Relaxed structures: Fm-3m Cu(111) on Fm-3m CdF2(111)

7 cells of Cu(111) on 3 of CdF2(111), with [2-31] along [1-21]; the film is strained by −1.4% and −1.4% in the plane and +0.9% along its normal. The learned potential PET-MAD placed the film on the substrate, for up to three pairs of terminations. DFT then relaxed up to 6 Å on each side of the interface, with the rest of the substrate held and the rest of the film rigid, and the same atoms of each slab alone.

The interface (Cd18Cu42F36), relaxed in r2SCAN+rVV10:
96
Lattice="0 6.5872 0 -5.7047 -3.2936 0 0 0 43.2" pbc="T T F"
F -5.703 -3.29 6.871
F -3.802 0.004 6.871
F -1.9 3.297 6.871
Cd -3.8 -2.193 7.649
Cd -5.701 1.1 7.649
Cd -1.898 1.1 7.649
F -5.703 -1.096 8.445
F -1.899 -1.096 8.445
F -3.801 2.197 8.445
F -3.802 -2.195 9.988
F -5.704 1.099 9.988
F -1.901 1.099 9.988
Cd -5.704 -1.098 10.751
Cd -1.901 -1.098 10.751
Cd -3.803 2.196 10.751
F -3.804 0 11.534
F 0 0 11.534
F -1.902 3.293 11.534
F -1.902 -1.098 13.073
F -3.803 2.196 13.073
F 0 2.196 13.073
Cd -3.803 0 13.849
Cd 0 0 13.849
Cd -1.902 3.294 13.849
F -3.803 -2.196 14.625
F -1.902 1.098 14.625
F 0 4.391 14.625
F -3.803 0 16.178
F 0 0 16.178
F -1.902 3.294 16.178
Cd -3.803 -2.196 16.954
Cd -1.902 1.098 16.954
Cd 0 4.391 16.954
F -1.902 -1.098 17.73
F -3.803 2.196 17.73
F 0 2.196 17.73
F -5.702 1.097 19.274
F -1.904 1.099 19.274
F -3.803 4.388 19.275
Cd -5.704 -1.1 20.046
Cd -3.804 2.195 20.047
Cd -1.9 5.489 20.044
F -3.801 -0.011 20.825
F -0.009 0.002 20.827
F -1.893 3.298 20.825
F -3.805 2.194 22.345
F -5.703 -1.102 22.373
F -1.9 5.487 22.376
Cd -3.8 -0.012 23.139
Cd -0.008 -0.001 23.145
Cd -1.895 3.298 23.138
F -5.67 1.104 23.904
F -1.932 1.121 23.898
F -3.806 4.353 23.905
Cu -4.878 1.205 26.024
Cu -2.415 1.682 26.019
Cu -4.059 3.576 26.026
Cu -5.686 -1.14 26.12
Cu -3.239 -0.66 26.127
Cu -0.788 -0.203 26.13
Cu -1.619 4.034 26.128
Cu -5.391 -2.554 28.141
Cu -4.597 -0.187 28.141
Cu -2.145 0.274 28.15
Cu -3.776 2.151 28.076
Cu -1.341 2.61 28.142
Cu -2.966 4.505 28.151
Cu -0.514 4.971 28.152
Cu -4.304 -1.604 30.208
Cu -3.492 0.751 30.199
Cu -1.041 1.211 30.207
Cu -5.112 2.625 30.198
Cu -2.678 3.092 30.2
Cu -0.234 3.565 30.207
Cu -1.859 5.45 30.211
Cu -5.663 -1.121 32.28
Cu -3.218 -0.65 32.28
Cu -0.773 -0.179 32.28
Cu -4.848 1.232 32.28
Cu -2.403 1.703 32.28
Cu -4.033 3.585 32.28
Cu -1.588 4.055 32.28
Cu -5.382 -2.531 34.33
Cu -4.567 -0.178 34.33
Cu -2.122 0.292 34.33
Cu -3.752 2.174 34.33
Cu -1.307 2.645 34.33
Cu -2.937 4.527 34.33
Cu -0.493 4.997 34.33
Cu -4.296 -1.59 36.378
Cu -3.481 0.762 36.378
Cu -1.036 1.233 36.378
Cu -5.111 2.645 36.378
Cu -2.666 3.115 36.378
Cu -0.222 3.586 36.378
Cu -1.851 5.468 36.378

The strained slab of Fm-3m Cu(111) alone (Cu42), relaxed in r2SCAN+rVV10:
42
Lattice="0 6.5872 0 -5.7047 -3.2936 0 0 0 24" pbc="T T F"
Cu -5.684 -1.149 6.836
Cu -3.239 -0.678 6.836
Cu -0.794 -0.208 6.836
Cu -4.869 1.204 6.836
Cu -2.424 1.674 6.836
Cu -4.054 3.557 6.836
Cu -1.609 4.027 6.836
Cu -5.409 -2.561 8.892
Cu -4.594 -0.209 8.892
Cu -2.149 0.262 8.892
Cu -3.779 2.144 8.892
Cu -1.335 2.614 8.892
Cu -2.964 4.497 8.892
Cu -0.52 4.967 8.892
Cu -4.315 -1.618 10.955
Cu -3.5 0.734 10.955
Cu -1.055 1.205 10.955
Cu -5.13 2.616 10.955
Cu -2.685 3.087 10.955
Cu -0.24 3.557 10.955
Cu -1.87 5.439 10.955
Cu -5.676 -1.138 13.025
Cu -3.232 -0.668 13.025
Cu -0.787 -0.197 13.025
Cu -4.861 1.214 13.025
Cu -2.417 1.685 13.025
Cu -4.046 3.567 13.025
Cu -1.601 4.037 13.025
Cu -5.396 -2.549 15.074
Cu -4.581 -0.196 15.074
Cu -2.136 0.274 15.074
Cu -3.766 2.156 15.074
Cu -1.321 2.627 15.074
Cu -2.951 4.509 15.074
Cu -0.506 4.979 15.074
Cu -4.31 -1.608 17.123
Cu -3.495 0.745 17.123
Cu -1.05 1.215 17.123
Cu -5.125 2.627 17.123
Cu -2.68 3.097 17.123
Cu -0.235 3.568 17.123
Cu -1.865 5.45 17.123
